Relaxed point defects in Nb4Cu5O12 (C2/m)

Each is one defect in a periodic cell, named by the atoms that it adds and removes. Nearby atoms may have rearranged, and its site needn't be the most stable one. Unless it was free, the lattice is the bulk crystal's, which may come from another functional.

One O vacancy (Cu20Nb16O47, net moment 4 μB), relaxed in r2SCAN:
83
Lattice="9.6615 0 -6.6277 -9.6748 -8.6103 -0.1687 -9.6748 8.6103 -0.1687" pbc="T T T"
Nb -4.925 -2.524 -6.769
Nb -4.925 2.524 -6.769
Nb 4.869 -2.576 -6.702
Nb 4.869 2.576 -6.702
O -1.295 0 -6.395
O 3.567 -4.349 -6.315
O 8.389 0 -6.272
O 3.567 4.349 -6.315
O -1.254 -5.677 -6.148
O -1.226 -2.936 -6.148
O -1.226 2.936 -6.148
O -1.254 5.677 -6.148
O -6.138 -1.358 -6.022
O 3.574 -1.37 -6.048
O -6.138 1.358 -6.022
O 3.574 1.37 -6.048
Nb -2.408 -4.289 -5.479
Nb -2.408 4.289 -5.479
Nb 2.41 0 -5.369
O -8.795 -1.44 -5.2
Nb -7.401 0 -5.204
O -8.795 1.44 -5.2
O -3.975 -5.699 -5.11
O -3.944 -2.874 -5.094
O 0.876 -1.392 -5.058
O 0.876 1.392 -5.058
O -3.944 2.874 -5.094
O -3.975 5.699 -5.11
Cu -11.781 0 -4.967
Cu -6.949 -4.305 -4.857
Cu -6.949 4.305 -4.857
Cu -2.202 0 -4.762
O -1.866 -4.319 -3.654
O -1.866 4.319 -3.654
Cu -14.482 0 -3.633
O 3.05 0 -3.569
Cu -4.823 -5.68 -3.455
Cu -4.843 -2.933 -3.47
Cu -9.59 -1.339 -3.527
Cu -5.299 0 -3.5
Cu -9.59 1.339 -3.527
Cu -4.843 2.933 -3.47
Cu -4.823 5.68 -3.455
Cu -0.06 -4.293 -3.426
Cu -0.029 -1.343 -3.444
O -12.662 0 -3.373
Cu -0.029 1.343 -3.444
Cu -0.06 4.293 -3.426
O -7.934 -4.346 -3.334
O -3.319 0 -3.285
O -7.934 4.346 -3.334
Cu -7.498 0 -2.509
Cu -2.773 -4.344 -2.088
Cu -2.773 4.344 -2.088
Cu 2.139 0 -1.987
O -10.549 -1.379 -1.933
O -10.549 1.379 -1.933
O -5.695 -5.769 -1.813
O -5.684 -2.954 -1.824
O -0.895 -1.401 -1.81
O -0.895 1.401 -1.81
O -5.684 2.954 -1.824
O -5.695 5.769 -1.813
Nb -7.191 -4.344 -1.591
Nb -2.446 0 -1.611
Nb -7.191 4.344 -1.591
Nb -12.094 0 -1.55
O -8.382 -5.702 -0.857
O -8.353 -2.957 -0.859
O -13.241 -1.385 -0.892
O -13.241 1.385 -0.892
O -8.353 2.957 -0.859
O -8.382 5.702 -0.857
O -3.549 -1.369 -0.774
O -3.549 1.369 -0.774
O -18.063 0 -0.697
O -13.231 -4.278 -0.601
O -8.328 0 -0.624
O -13.231 4.278 -0.601
Nb -9.668 -6.913 -0.233
Nb -9.602 -1.721 -0.216
Nb -9.602 1.721 -0.216
Nb -9.668 6.913 -0.233
